Relaxed point defects in MgZn2O3 (P61)

Each is one defect in a periodic cell, named by the atoms that it adds and removes. Nearby atoms may have rearranged, and its site needn't be the most stable one. Unless it was free, the lattice is the bulk crystal's, which may come from another functional.

O in place of one Mg atom (Mg17O55Zn36, charge -3, atomic moments summing to 0.9 μB), loosely relaxed in r2SCAN:
108
Lattice="8.4288 4.8664 0 0 9.7328 0 0 0 15.5437" pbc="T T T"
Mg 4.681 4.842 0.005
Zn 7.6 6.483 0.038
Zn 1.884 6.585 0.043
Zn 4.589 8.156 0.047
Mg 7.521 9.702 0.011
Zn 4.634 11.337 -0.001
O 1.103 1.28 0.401
O 4.672 4.885 1.98
O 7.48 9.773 1.999
O 4.694 11.388 2.017
O 7.465 12.988 2.003
O 1.887 3.332 2.067
O 1.893 6.514 2.06
O 7.398 6.511 2.126
O 4.639 8.125 2.06
Mg 0.928 1.64 2.418
Zn 3.73 3.27 2.589
Zn 0.922 4.901 2.594
Zn 6.535 4.864 2.609
Mg 3.753 6.497 2.596
Zn 0.911 8.121 2.561
Zn 6.52 8.161 2.573
O 1.879 9.728 2.644
Zn 3.754 9.767 2.596
Mg 6.556 11.377 2.569
O 0.879 1.719 4.54
O 6.536 11.366 4.542
O 3.758 3.244 4.604
O 0.933 4.906 4.621
O 6.539 4.864 4.629
O 3.733 6.485 4.566
O 0.89 8.046 4.641
O 6.54 8.131 4.597
O 3.828 9.76 4.681
Zn 1.849 9.765 4.888
Zn 1.861 3.25 5.145
Mg 7.482 6.51 5.111
Zn 4.658 4.878 5.178
Mg 1.885 6.501 5.183
Zn 4.676 8.099 5.183
Zn 7.474 9.75 5.156
Mg 4.706 11.381 5.192
Zn 7.48 12.96 5.19
O 1.89 6.45 7.149
O 7.479 6.452 7.102
O 1.895 9.705 7.054
O 1.885 3.246 7.17
O 4.684 4.858 7.165
O 4.685 8.067 7.184
O 7.504 9.714 7.151
O 4.702 11.33 7.155
O 7.483 12.94 7.19
Zn 0.948 1.568 7.651
Mg 6.555 4.842 7.717
Mg 0.934 4.859 7.743
Zn 0.971 8.108 7.709
Zn 6.574 8.084 7.75
Mg 3.743 9.706 7.694
Zn 3.77 3.22 7.756
Zn 3.736 6.46 7.821
Zn 6.558 11.307 7.809
O 0.979 1.572 9.653
O 3.796 3.199 9.724
O 0.961 4.823 9.694
O 6.565 4.768 9.664
O 0.958 8.051 9.712
O 6.584 8.085 9.719
O 3.799 9.655 9.677
O 3.782 6.458 9.797
O 6.603 11.285 9.777
Zn 7.505 6.411 10.242
Mg 1.906 3.204 10.258
Zn 1.923 9.681 10.298
Mg 7.52 12.924 10.344
Zn 4.727 4.822 10.407
Zn 1.885 6.419 10.417
Mg 4.742 8.072 10.408
Zn 7.552 9.667 10.446
Zn 4.708 11.282 10.359
O 2.001 3.204 12.169
O 7.459 6.334 12.156
O 1.931 9.651 12.269
O 4.732 11.3 12.319
O 7.549 12.897 12.294
O 4.707 4.793 12.371
O 1.912 6.406 12.37
O 4.833 8.033 12.362
O 7.544 9.641 12.408
Zn 0.994 1.526 12.795
Mg 3.773 3.164 12.949
Zn 6.61 4.778 12.959
Zn 3.799 6.465 13.005
Mg 0.986 8.053 12.991
Zn 3.817 9.636 13.019
Zn 6.605 11.29 13.011
Zn 1.015 4.674 13.106
Mg 6.771 7.937 13.143
O 0.307 2.599 14.182
O 3.726 3.25 14.909
O 6.548 4.884 14.934
O 0.88 8.012 14.874
O 3.826 9.752 14.906
O 3.767 6.459 14.98
O 6.563 11.351 14.986
O 0.999 4.936 15.069
O 6.453 8.12 15.1
Zn 1.807 3.102 15.527
Zn 7.56 13.018 15.534

O in place of one Zn atom (Mg18O55Zn35, charge +2), loosely relaxed in r2SCAN:
108
Lattice="8.4288 4.8664 0 0 9.7328 0 0 0 15.5437" pbc="T T T"
Zn 1.887 6.522 0.002
Mg 4.649 4.949 0.065
Zn 7.637 12.924 0.1
O 7.377 6.197 0.337
O 7.385 6.318 1.855
O 1.846 9.712 1.934
O 7.487 9.705 1.943
O 1.847 3.224 1.952
O 4.613 4.862 2.005
O 1.857 6.484 1.988
O 4.637 8.079 1.973
O 4.69 11.337 1.988
O 7.491 12.923 2.04
Mg 0.948 1.594 2.51
Zn 3.71 3.209 2.597
Zn 0.926 4.845 2.589
Mg 3.713 6.482 2.626
Zn 0.95 8.109 2.643
Zn 6.479 8.172 2.553
Zn 3.714 9.722 2.581
Mg 6.556 11.299 2.606
Zn 6.415 4.677 2.678
O 0.865 1.606 4.468
O 6.545 8.064 4.508
O 3.718 3.231 4.575
O 6.531 4.85 4.606
O 0.916 4.856 4.574
O 3.712 6.482 4.578
O 0.91 8.094 4.603
O 3.721 9.732 4.568
O 6.524 11.337 4.563
Zn 1.829 3.203 5.162
Zn 4.632 4.863 5.215
Mg 1.852 6.475 5.19
Mg 7.471 6.471 5.196
Zn 4.657 8.1 5.173
Zn 1.832 9.744 5.166
Zn 7.461 9.711 5.167
Mg 4.662 11.351 5.175
Zn 7.467 12.935 5.232
O 1.847 6.457 7.149
O 1.854 9.714 7.144
O 7.476 9.703 7.143
O 4.659 11.331 7.136
O 1.847 3.217 7.15
O 4.672 4.844 7.192
O 7.467 6.456 7.156
O 4.663 8.097 7.157
O 7.464 12.966 7.214
Zn 0.915 1.591 7.767
Zn 3.729 3.21 7.768
Mg 0.915 4.846 7.757
Mg 6.533 4.859 7.813
Zn 3.715 6.469 7.763
Zn 0.936 8.083 7.766
Zn 6.54 8.086 7.764
Mg 3.724 9.726 7.753
Zn 6.522 11.316 7.763
O 0.951 1.617 9.743
O 0.945 4.843 9.722
O 3.747 6.489 9.748
O 6.542 8.119 9.749
O 3.749 9.725 9.716
O 6.558 11.339 9.745
O 3.744 3.234 9.762
O 6.563 4.857 9.8
O 0.942 8.103 9.757
Zn 4.657 4.868 10.342
Zn 7.513 6.519 10.307
Mg 4.667 8.115 10.343
Mg 7.502 12.943 10.329
Mg 1.872 3.238 10.353
Zn 1.873 6.462 10.35
Zn 1.892 9.729 10.352
Zn 7.512 9.73 10.353
Zn 4.689 11.329 10.359
O 1.914 3.253 12.316
O 1.881 6.494 12.333
O 7.54 6.522 12.326
O 4.705 8.11 12.301
O 1.894 9.726 12.338
O 7.517 9.737 12.34
O 4.709 11.368 12.346
O 7.522 12.98 12.32
O 4.702 4.878 12.378
Zn 6.598 4.891 12.603
Zn 0.967 4.858 12.944
Zn 3.744 6.528 12.945
Mg 0.956 8.109 12.928
Mg 6.566 8.118 12.94
Zn 3.784 9.727 12.942
Zn 0.973 1.637 12.953
Mg 3.766 3.241 12.957
Zn 6.58 11.354 12.961
O 1.234 1.666 14.847
O 6.451 8.333 14.847
O 3.86 3.323 14.923
O 0.969 4.904 14.927
O 3.76 6.526 14.937
O 0.969 8.149 14.894
O 3.776 9.773 14.924
O 6.612 11.435 14.959
O 6.705 5.077 15.437
Zn 1.951 3.306 15.518
Zn 4.705 8.15 15.533
Mg 1.922 9.731 15.521
Mg 7.532 9.753 15.521
Zn 4.708 11.387 15.54

O in place of one Zn atom (Mg18O55Zn35, charge -2), loosely relaxed in r2SCAN:
108
Lattice="8.4288 4.8664 0 0 9.7328 0 0 0 15.5437" pbc="T T T"
Zn 1.92 6.503 0.019
Mg 7.522 9.672 0.008
Mg 1.864 9.759 0.001
Mg 4.748 4.919 0.076
Zn 7.619 12.846 0.05
O 6.675 5.556 0.306
O 1.853 3.266 1.995
O 4.582 4.863 2.045
O 1.876 6.513 2.018
O 4.643 8.107 2.002
O 1.843 9.754 1.977
O 7.484 9.766 1.982
O 4.681 11.348 1.999
O 7.497 12.935 2.005
Zn 6.558 4.929 2.37
Mg 0.944 1.649 2.586
Zn 3.718 3.232 2.598
Zn 0.92 4.877 2.596
Mg 3.741 6.499 2.624
Zn 0.923 8.145 2.608
Zn 6.509 8.172 2.602
Zn 3.714 9.73 2.579
Mg 6.543 11.357 2.596
O 7.488 6.56 2.727
O 1.021 1.636 4.595
O 3.729 3.23 4.594
O 6.5 4.806 4.601
O 0.934 4.892 4.6
O 3.704 6.51 4.587
O 0.926 8.103 4.595
O 3.73 9.746 4.583
O 6.523 11.362 4.559
O 6.483 8.214 4.663
Mg 7.474 6.501 4.848
Zn 4.658 4.871 5.143
Zn 1.867 3.255 5.208
Mg 1.859 6.504 5.187
Zn 4.643 8.118 5.222
Zn 1.852 9.737 5.184
Zn 7.48 9.771 5.196
Mg 4.67 11.359 5.164
Zn 7.461 12.982 5.167
O 7.48 6.481 6.979
O 1.856 6.477 7.144
O 4.665 11.338 7.129
O 1.867 3.265 7.201
O 4.671 4.863 7.159
O 4.647 8.123 7.217
O 1.876 9.724 7.176
O 7.503 9.745 7.188
O 7.484 12.969 7.178
Zn 0.876 1.62 7.687
Mg 6.56 4.896 7.667
Zn 6.574 8.072 7.683
Zn 3.758 3.235 7.768
Mg 0.931 4.879 7.772
Zn 3.725 6.468 7.766
Zn 0.936 8.102 7.769
Mg 3.73 9.753 7.778
Zn 6.527 11.348 7.766
O 0.955 1.633 9.687
O 0.956 4.853 9.723
O 6.579 4.858 9.661
O 3.756 6.488 9.746
O 6.557 8.105 9.692
O 3.764 9.737 9.731
O 6.554 11.359 9.748
O 3.759 3.237 9.756
O 0.942 8.109 9.755
Mg 1.881 3.237 10.343
Zn 4.716 4.869 10.349
Zn 7.511 6.482 10.301
Mg 4.692 8.114 10.319
Zn 7.504 9.724 10.341
Mg 7.492 12.977 10.323
Zn 1.882 6.47 10.366
Zn 1.888 9.756 10.361
Zn 4.69 11.343 10.412
O 1.931 3.264 12.293
O 4.72 4.859 12.324
O 1.9 6.497 12.337
O 7.531 6.511 12.269
O 4.714 8.109 12.268
O 1.896 9.724 12.325
O 7.527 9.727 12.305
O 7.534 12.962 12.283
O 4.705 11.359 12.383
Zn 6.634 4.899 12.867
Mg 0.96 8.113 12.936
Zn 0.954 1.652 13.017
Mg 3.773 3.255 12.993
Zn 0.97 4.854 12.956
Zn 3.79 6.503 12.954
Mg 6.58 8.104 12.955
Zn 3.778 9.702 13.009
Zn 6.599 11.342 12.992
O 6.494 4.483 14.771
O 6.475 8.323 14.809
O 1.163 1.654 14.892
O 0.96 4.91 14.936
O 3.767 6.475 14.928
O 1 8.118 14.899
O 3.81 3.31 14.952
O 3.736 9.723 14.972
O 6.593 11.313 14.963
Zn 1.906 3.264 15.534
Zn 4.776 8.092 15.538
Zn 4.682 11.36 15.522

O in place of one Zn atom (Mg18O55Zn35, charge -4), loosely relaxed in r2SCAN:
108
Lattice="8.4288 4.8664 0 0 9.7328 0 0 0 15.5437" pbc="T T T"
Zn 1.798 3.216 0.047
Mg 1.758 9.742 0.01
Zn 4.655 11.362 0.002
Mg 7.505 9.637 0.051
O 6.849 5.161 0.255
O 4.643 4.858 2
O 1.904 6.484 2.004
O 4.659 8.092 2.011
O 1.827 9.741 1.996
O 7.485 9.684 2.034
O 1.807 3.229 2.075
Zn 6.648 4.955 2.135
O 4.659 11.32 2.057
O 7.504 12.906 2.2
Zn 3.723 3.258 2.515
Zn 0.923 4.88 2.602
Mg 3.774 6.46 2.57
Zn 0.931 8.102 2.583
Zn 3.698 9.703 2.571
Mg 6.544 11.314 2.555
Mg 0.921 1.61 2.662
Zn 6.512 8.111 2.654
O 7.456 6.478 2.918
O 3.748 3.257 4.561
O 0.948 4.908 4.61
O 3.736 6.505 4.552
O 0.986 8.114 4.61
O 3.74 9.74 4.585
O 6.534 11.35 4.555
O 1.056 1.644 4.656
O 6.498 8.232 4.709
Mg 7.514 6.543 4.966
Zn 4.661 4.872 5.146
Mg 4.676 11.371 5.114
Zn 7.511 12.95 5.102
Zn 1.897 3.28 5.211
O 6.564 4.866 5.199
Mg 1.895 6.504 5.174
Zn 4.652 8.118 5.215
Zn 1.882 9.742 5.223
Zn 7.501 9.787 5.229
O 1.874 6.482 7.123
O 7.556 6.603 7.069
O 4.677 11.359 7.086
O 1.885 3.305 7.199
O 4.614 4.896 7.19
O 4.674 8.164 7.206
O 1.908 9.764 7.206
O 7.535 9.772 7.211
O 7.549 12.922 7.193
Mg 6.589 4.914 7.386
Zn 0.98 8.117 7.747
Zn 0.929 1.664 7.758
Zn 3.769 3.243 7.761
Mg 0.954 4.905 7.817
Zn 3.731 6.525 7.759
Zn 6.587 8.128 7.755
Mg 3.762 9.786 7.785
Zn 6.531 11.364 7.756
O 6.617 4.921 9.484
O 3.768 3.25 9.72
O 3.745 6.59 9.707
O 1.009 8.141 9.707
O 3.781 9.775 9.726
O 6.552 11.381 9.72
O 0.99 1.691 9.752
O 0.974 4.887 9.775
O 6.572 8.177 9.753
Zn 4.752 4.931 10.164
Mg 7.524 13.03 10.163
Zn 7.505 6.499 10.28
Mg 1.937 3.289 10.431
Zn 1.906 6.518 10.418
Mg 4.7 8.165 10.358
Zn 1.907 9.777 10.378
Zn 7.514 9.811 10.441
Zn 4.706 11.387 10.431
O 4.61 5.007 12.071
O 7.652 12.994 12.073
O 7.514 6.531 12.262
O 4.715 8.165 12.301
O 1.898 9.753 12.333
O 2.005 3.3 12.377
O 1.894 6.52 12.372
O 7.503 9.828 12.397
O 4.668 11.351 12.367
Zn 6.597 4.899 12.767
Zn 3.801 6.53 12.942
Mg 0.95 8.139 12.924
Zn 0.969 1.691 13.021
Zn 0.97 4.867 13.006
Mg 6.584 8.15 12.98
Zn 3.764 9.749 13.042
Mg 3.978 3.362 13.111
Zn 6.545 11.618 13.115
O 5.814 3.687 13.946
O 1.062 1.632 14.898
O 3.802 6.406 14.925
O 0.925 8.088 14.889
O 6.469 8.258 14.855
O 0.93 4.892 14.985
O 3.675 9.695 15.014
O 3.646 3.254 15.124
O 6.598 11.274 15.166
Zn 7.381 13.102 15.432
Mg 4.941 4.787 15.462
Zn 1.91 6.498 15.523
Zn 4.739 8.067 15.528

O in place of one Zn atom (Mg18O55Zn35, charge +1, atomic moments summing to 0.9 μB), loosely relaxed in r2SCAN:
108
Lattice="8.4288 4.8664 0 0 9.7328 0 0 0 15.5437" pbc="T T T"
Zn 1.891 6.523 0.004
Mg 4.653 4.946 0.064
Zn 7.631 12.931 0.083
O 7.373 6.21 0.314
O 7.388 6.332 1.867
O 1.847 9.717 1.943
O 7.488 9.709 1.948
O 1.843 3.229 1.961
O 4.612 4.865 2.006
O 1.863 6.488 1.992
O 4.641 8.085 1.976
O 4.69 11.341 1.99
O 7.49 12.921 2.034
Mg 0.94 1.599 2.509
Zn 6.489 8.156 2.541
Zn 3.705 3.214 2.596
Zn 0.928 4.854 2.595
Mg 3.717 6.488 2.623
Zn 0.946 8.111 2.64
Zn 3.716 9.725 2.583
Mg 6.554 11.303 2.607
Zn 6.425 4.689 2.665
O 0.864 1.61 4.471
O 6.547 8.061 4.504
O 3.718 3.227 4.574
O 0.918 4.865 4.576
O 6.535 4.851 4.597
O 3.711 6.481 4.576
O 0.912 8.096 4.604
O 3.724 9.736 4.568
O 6.524 11.334 4.563
Zn 1.831 3.209 5.166
Zn 4.634 4.859 5.211
Mg 1.852 6.481 5.193
Mg 7.47 6.471 5.196
Zn 4.662 8.1 5.172
Zn 1.833 9.748 5.167
Zn 7.46 9.706 5.171
Mg 4.663 11.352 5.175
Zn 7.469 12.935 5.233
O 1.846 6.457 7.149
O 1.859 9.72 7.144
O 7.478 9.702 7.146
O 4.657 11.328 7.134
O 1.845 3.227 7.151
O 4.677 4.844 7.187
O 7.464 6.451 7.153
O 4.662 8.104 7.153
O 7.463 12.971 7.211
Zn 0.914 1.596 7.766
Zn 3.729 3.21 7.768
Mg 0.914 4.849 7.758
Mg 6.532 4.857 7.81
Zn 3.717 6.47 7.76
Zn 0.936 8.089 7.768
Zn 6.54 8.085 7.767
Mg 3.724 9.726 7.753
Zn 6.522 11.317 7.764
O 0.952 1.619 9.744
O 0.945 4.84 9.721
O 3.751 6.489 9.747
O 3.751 9.718 9.715
O 6.558 11.338 9.747
O 3.739 3.231 9.762
O 6.562 4.848 9.798
O 0.938 8.099 9.759
O 6.54 8.111 9.752
Zn 4.654 4.864 10.342
Zn 1.875 6.46 10.348
Zn 7.515 6.509 10.312
Mg 4.669 8.111 10.342
Mg 7.502 12.936 10.327
Mg 1.87 3.235 10.355
Zn 1.89 9.727 10.356
Zn 7.509 9.726 10.356
Zn 4.686 11.327 10.356
O 1.914 3.253 12.318
O 1.883 6.495 12.334
O 7.533 6.516 12.328
O 4.71 8.11 12.3
O 1.891 9.725 12.34
O 7.513 9.736 12.345
O 4.707 11.369 12.346
O 7.522 12.978 12.321
O 4.702 4.872 12.381
Zn 6.597 4.888 12.617
Zn 0.967 4.86 12.941
Zn 3.748 6.527 12.944
Mg 0.959 8.11 12.928
Mg 6.569 8.113 12.935
Zn 3.781 9.728 12.943
Zn 0.968 1.636 12.96
Mg 3.764 3.238 12.956
Zn 6.573 11.353 12.963
O 6.474 8.317 14.849
O 1.208 1.666 14.869
O 3.854 3.324 14.921
O 0.973 4.907 14.929
O 3.762 6.52 14.934
O 0.974 8.15 14.894
O 3.773 9.771 14.928
O 6.61 11.427 14.96
O 6.69 5.058 15.405
Zn 1.948 3.309 15.522
Zn 4.711 8.148 15.529
Mg 1.923 9.731 15.527
Mg 7.54 9.754 15.524
Zn 4.705 11.386 15.541

O in place of one Zn atom (Mg18O55Zn35, charge -1, atomic moments summing to 0.9 μB), loosely relaxed in r2SCAN:
108
Lattice="8.4288 4.8664 0 0 9.7328 0 0 0 15.5437" pbc="T T T"
Mg 4.689 4.926 0.047
Zn 1.889 6.486 0.015
Zn 4.734 8.106 0.004
Mg 7.521 9.646 0.008
Zn 7.624 12.824 0.029
O 6.686 5.777 0.145
O 1.872 3.285 1.991
O 4.647 4.893 2.001
O 1.877 6.519 2.009
O 4.661 8.124 2
O 1.861 9.757 1.969
O 7.486 9.781 1.97
O 4.689 11.376 1.988
O 7.48 12.993 1.97
Mg 0.965 1.656 2.585
Zn 3.734 3.268 2.597
Zn 0.921 4.885 2.606
Zn 6.538 4.906 2.552
Mg 3.748 6.515 2.619
Zn 0.928 8.155 2.604
Zn 6.526 8.185 2.621
Zn 3.729 9.753 2.591
Mg 6.554 11.381 2.59
O 7.492 6.542 2.671
O 1.028 1.65 4.587
O 3.747 3.253 4.581
O 6.513 4.817 4.62
O 0.937 4.904 4.6
O 3.715 6.512 4.58
O 0.926 8.12 4.586
O 3.747 9.758 4.584
O 6.535 11.382 4.551
O 6.495 8.215 4.654
Mg 7.495 6.519 4.887
Zn 1.884 3.271 5.205
Zn 4.661 4.886 5.179
Mg 1.865 6.518 5.188
Zn 4.65 8.123 5.226
Zn 1.867 9.75 5.184
Zn 7.481 9.785 5.2
Mg 4.681 11.376 5.17
Zn 7.478 12.979 5.209
O 7.478 6.477 6.992
O 1.854 6.482 7.148
O 4.668 11.343 7.135
O 1.868 3.268 7.197
O 4.675 4.865 7.175
O 4.651 8.12 7.215
O 1.876 9.725 7.172
O 7.501 9.743 7.186
O 7.483 12.974 7.204
Zn 0.881 1.622 7.688
Mg 6.56 4.899 7.703
Zn 6.575 8.074 7.692
Zn 3.754 3.233 7.773
Mg 0.929 4.881 7.774
Zn 3.721 6.474 7.768
Zn 0.942 8.108 7.781
Mg 3.732 9.752 7.775
Zn 6.529 11.341 7.774
O 0.945 1.62 9.689
O 0.952 4.846 9.731
O 6.567 4.844 9.696
O 6.556 8.092 9.705
O 3.759 9.721 9.732
O 3.749 3.223 9.762
O 3.754 6.48 9.754
O 0.936 8.098 9.769
O 6.56 11.338 9.759
Mg 1.869 3.224 10.338
Zn 4.693 4.855 10.342
Zn 7.51 6.473 10.304
Mg 4.69 8.103 10.328
Zn 7.507 9.706 10.35
Mg 7.489 12.958 10.326
Zn 1.881 6.462 10.362
Zn 1.883 9.745 10.351
Zn 4.69 11.328 10.381
O 1.909 3.238 12.29
O 4.699 4.846 12.342
O 1.881 6.476 12.34
O 7.527 6.48 12.286
O 4.716 8.089 12.287
O 1.882 9.706 12.321
O 7.507 9.687 12.331
O 7.517 12.946 12.304
O 4.694 11.347 12.361
Zn 6.601 4.867 12.783
Zn 0.963 4.829 12.948
Zn 3.761 6.497 12.944
Mg 0.955 8.097 12.931
Zn 0.956 1.627 13.023
Mg 3.747 3.228 12.97
Mg 6.573 8.061 12.957
Zn 3.761 9.696 12.959
Zn 6.576 11.311 12.953
O 6.526 4.628 14.821
O 1.165 1.637 14.902
O 3.824 3.307 14.929
O 0.95 4.886 14.932
O 3.746 6.491 14.926
O 0.992 8.119 14.897
O 6.5 8.183 14.866
O 3.763 9.721 14.937
O 6.591 11.304 14.942
Zn 1.911 3.249 15.536
Mg 1.892 9.747 15.54
Zn 4.674 11.364 15.526

O in place of one Zn atom (Mg18O55Zn35, charge -3, atomic moments summing to 0.9 μB), loosely relaxed in r2SCAN:
108
Lattice="8.4288 4.8664 0 0 9.7328 0 0 0 15.5437" pbc="T T T"
Zn 1.785 3.208 0.041
Mg 7.504 9.623 0.044
O 6.786 5.201 0.185
O 4.619 4.86 1.991
O 1.886 6.494 2.001
O 4.657 8.089 2.006
O 1.836 9.739 1.98
O 7.485 9.697 2.024
O 4.67 11.331 2.031
O 7.498 12.907 2.036
O 1.814 3.234 2.06
Zn 6.589 4.919 2.15
Mg 0.93 1.61 2.638
Zn 3.715 3.241 2.551
Zn 0.923 4.878 2.607
Mg 3.752 6.474 2.585
Zn 0.916 8.116 2.583
Zn 6.514 8.116 2.634
Zn 3.711 9.708 2.574
Mg 6.55 11.324 2.559
O 7.451 6.448 2.816
O 6.548 11.364 4.541
O 1.041 1.647 4.625
O 3.75 3.253 4.566
O 0.954 4.909 4.608
O 3.727 6.511 4.557
O 0.964 8.119 4.588
O 3.749 9.748 4.582
O 6.505 8.218 4.672
Mg 7.506 6.527 4.936
Mg 4.688 11.375 5.131
Zn 1.893 3.275 5.213
Zn 4.651 4.879 5.162
O 6.556 4.854 5.151
Mg 1.886 6.515 5.18
Zn 4.659 8.12 5.22
Zn 1.882 9.749 5.207
Zn 7.503 9.777 5.209
Zn 7.514 12.943 5.176
O 7.554 6.592 7.048
O 1.87 6.491 7.131
O 4.682 11.358 7.099
O 1.889 3.3 7.199
O 4.616 4.898 7.195
O 4.675 8.164 7.21
O 1.91 9.763 7.193
O 7.535 9.765 7.192
O 7.543 12.928 7.223
Mg 6.583 4.919 7.415
Zn 6.592 8.119 7.746
Zn 0.926 1.661 7.752
Zn 3.773 3.243 7.77
Mg 0.954 4.902 7.808
Zn 3.728 6.525 7.768
Zn 0.984 8.125 7.764
Mg 3.762 9.787 7.796
Zn 6.534 11.347 7.765
O 6.608 4.914 9.514
O 0.989 1.683 9.745
O 3.771 3.248 9.74
O 3.75 6.575 9.728
O 0.999 8.15 9.734
O 6.571 8.164 9.743
O 3.792 9.783 9.746
O 6.562 11.371 9.733
O 0.978 4.884 9.769
Zn 4.747 4.921 10.203
Mg 7.514 13.024 10.191
Zn 7.51 6.498 10.277
Mg 1.928 3.28 10.42
Zn 1.899 6.516 10.41
Mg 4.705 8.161 10.356
Zn 1.916 9.786 10.384
Zn 7.521 9.783 10.422
Zn 4.721 11.393 10.45
O 4.647 4.97 12.139
O 7.607 12.981 12.125
O 7.53 6.533 12.26
O 4.725 8.164 12.303
O 1.912 9.759 12.345
O 1.998 3.294 12.371
O 1.893 6.52 12.372
O 7.516 9.788 12.382
O 4.721 11.408 12.408
Zn 6.609 4.913 12.761
Zn 3.796 6.538 12.938
Mg 0.95 8.145 12.917
Zn 0.971 1.69 13.029
Zn 0.975 4.866 13.003
Mg 6.59 8.13 12.992
Zn 3.791 9.769 13.016
Mg 3.922 3.363 13.103
Zn 6.609 11.525 13.095
O 5.934 3.864 14.167
O 1.031 1.612 14.92
O 3.763 6.447 14.924
O 0.922 8.111 14.886
O 6.488 8.216 14.873
O 0.929 4.89 14.981
O 3.703 9.712 14.987
O 3.639 3.25 15.076
O 6.594 11.246 15.085
Mg 4.792 4.839 15.505
Zn 1.88 6.509 15.529
Zn 4.743 8.087 15.527
Mg 1.812 9.741 15.539
Zn 4.67 11.37 15.532
Zn 7.438 13.044 15.475

Mg in place of one O atom (Mg19O53Zn36, charge +2), loosely relaxed in r2SCAN:
108
Lattice="8.4288 4.8664 0 0 9.7328 0 0 0 15.5437" pbc="T T T"
Mg 7.509 9.713 0
Zn 4.693 11.329 0.044
Zn 7.563 12.97 0.019
Mg 1.119 1.318 1.745
O 1.958 6.649 1.905
O 4.547 8.136 1.907
O 1.75 3.217 2.044
O 4.711 4.85 1.968
O 7.541 9.686 2.013
O 4.643 11.29 2.027
O 7.597 13.003 2.002
O 7.602 6.6 2.052
Zn 1.022 5.136 2.418
Zn 6.315 8.187 2.471
Zn 1.122 8.384 2.529
Zn 3.441 9.704 2.539
Zn 3.723 3.225 2.596
Zn 6.609 4.878 2.618
Mg 3.785 6.472 2.573
Mg 6.576 11.377 2.57
Mg 0.164 3.056 3.43
O 0.918 4.723 4.449
O 3.757 6.457 4.532
O 6.73 8.049 4.457
O 0.975 8.068 4.521
O 3.773 9.694 4.542
O 6.558 11.342 4.531
O 0.894 1.684 4.612
O 3.767 3.211 4.568
O 6.576 4.833 4.588
Mg 1.872 6.428 5.135
Zn 1.862 9.737 5.135
Zn 4.697 4.839 5.178
Zn 4.707 8.077 5.161
Zn 7.454 9.782 5.238
Mg 4.699 11.319 5.152
Zn 7.545 12.937 5.171
Mg 7.479 6.38 5.309
Zn 2.006 3.168 5.366
O 1.854 6.412 7.106
O 4.71 8.08 7.139
O 1.879 9.692 7.141
O 4.674 11.298 7.126
O 4.697 4.811 7.154
O 7.482 6.424 7.234
O 7.509 9.681 7.169
O 7.509 12.938 7.169
O 1.874 3.206 7.284
Zn 3.737 6.438 7.72
Zn 0.932 1.541 7.839
Zn 3.792 3.189 7.821
Mg 0.93 4.838 7.819
Mg 6.546 4.803 7.8
Zn 0.969 8.057 7.777
Zn 6.57 8.066 7.827
Mg 3.743 9.693 7.76
Zn 6.541 11.312 7.761
O 3.769 6.444 9.707
O 6.569 11.3 9.735
O 0.959 1.569 9.842
O 3.745 3.206 9.795
O 0.94 4.811 9.77
O 6.57 4.806 9.752
O 0.953 8.081 9.81
O 6.568 8.072 9.801
O 3.745 9.676 9.754
Zn 1.909 6.419 10.325
Mg 4.686 8.05 10.325
Zn 4.705 11.311 10.34
Mg 7.478 12.917 10.33
Mg 1.88 3.213 10.378
Zn 4.704 4.835 10.362
Zn 7.484 6.423 10.366
Zn 1.901 9.692 10.418
Zn 7.505 9.705 10.403
O 1.915 6.418 12.313
O 4.72 8.034 12.287
O 4.719 11.35 12.325
O 7.48 12.921 12.288
O 1.906 3.209 12.371
O 4.71 4.805 12.353
O 7.497 6.454 12.387
O 7.494 9.697 12.4
O 1.88 9.697 12.588
Mg 0.897 7.98 12.815
Zn 3.894 9.69 12.83
Zn 0.911 1.66 12.897
Mg 3.777 3.202 12.949
Zn 0.952 4.838 12.945
Zn 6.582 4.797 12.944
Zn 3.78 6.429 12.926
Mg 6.555 8.071 12.942
Zn 6.567 11.338 13.005
O 0.924 8.037 14.779
Mg 1.944 9.643 14.81
O 3.845 9.729 14.835
O 3.778 3.222 14.928
O 6.591 4.845 14.948
O 3.799 6.431 14.914
O 6.575 8.117 14.922
O 0.944 4.869 14.958
O 6.583 11.343 15.007
O 0.993 1.556 15.215
Zn 1.942 3.315 15.512
Mg 4.727 4.82 15.54
Zn 1.922 6.52 15.457
Zn 7.42 6.493 15.523
Zn 4.674 8.092 15.468
